Relaxed point defects in CuSc3O6 (Ia-3)

Each is one defect in a periodic cell, named by the atoms that it adds and removes. Nearby atoms may have rearranged, and its site needn't be the most stable one. Unless it was free, the lattice is the bulk crystal's, which may come from another functional.

One O vacancy (Cu8O47Sc24), relaxed in r2SCAN:
79
Lattice="0 0 -9.7021 0 9.7021 0 9.7021 0 0" pbc="T T T"
Sc 2.385 4.501 -9.681
Sc 7.279 5.209 -9.695
Sc 4.823 2.415 -9.296
Sc 0.014 7.275 -9.33
O 0.94 3.455 -8.572
O 6.37 3.662 -8.601
O 1.543 6.055 -8.584
O 5.927 6.371 -8.551
O 3.798 8.125 -8.626
O 8.186 8.541 -8.615
O 8.617 1.526 -8.532
O 3.362 1.122 -8.429
O 6.035 1.051 -8.168
O 8.531 5.944 -8.163
O 1.192 8.627 -8.183
O 3.661 3.751 -8.15
Sc 4.583 9.482 -7.422
Sc 9.367 0.008 -7.292
Cu 2.378 2.433 -7.297
Cu 7.3 2.391 -7.278
Sc 0.357 4.85 -7.264
Sc 5.205 4.832 -7.288
Cu 2.428 7.26 -7.29
Cu 7.305 7.252 -7.283
O 1.262 1.073 -6.368
O 8.526 3.739 -6.36
O 3.7 5.944 -6.376
O 6.075 8.566 -6.375
O 5.876 3.219 -6.017
O 1.135 6.396 -6.005
O 8.667 8.167 -6.024
O 3.368 8.548 -6.037
O 8.233 1.151 -5.94
O 1.524 3.687 -5.914
O 6.378 5.965 -5.937
Sc 0.064 2.412 -5.193
Sc 4.88 7.26 -5.209
Sc 2.346 0.19 -4.854
Sc 2.453 5.184 -4.85
Sc 7.313 4.464 -4.848
Sc 7.341 9.317 -4.849
Sc 0.011 7.24 -4.473
Sc 5.021 2.447 -4.385
O 4.053 0.722 -4.058
O 3.405 3.595 -3.79
O 8.183 6.005 -3.788
O 6.566 1.174 -3.697
O 1.181 1.478 -3.663
O 8.674 3.311 -3.676
O 3.79 6.354 -3.682
O 6.018 8.121 -3.699
O 1.536 8.476 -3.737
O 6.081 3.763 -3.28
O 1.189 5.906 -3.336
O 8.587 8.607 -3.318
Sc 5.275 9.659 -2.509
Sc 0.399 0.016 -2.387
Cu 7.335 2.413 -2.39
Cu 2.408 2.469 -2.407
Sc 4.475 4.811 -2.404
Sc 9.329 4.856 -2.397
Cu 2.443 7.251 -2.423
Cu 7.312 7.259 -2.433
O 3.699 8.673 -1.586
O 8.559 1.084 -1.513
O 6.027 5.908 -1.543
O 1.085 3.919 -1.427
O 5.89 1.491 -1.172
O 8.611 6.394 -1.156
O 1.118 8.178 -1.153
O 3.752 3.319 -1.137
O 8.124 3.682 -1.088
O 3.326 6.026 -1.104
O 6.414 8.522 -1.125
O 1.548 1.198 -1.027
Sc 0.006 2.497 -0.364
Sc 4.877 7.262 -0.449
Sc 7.287 0.374 -0.022
Sc 2.434 9.36 -0.004
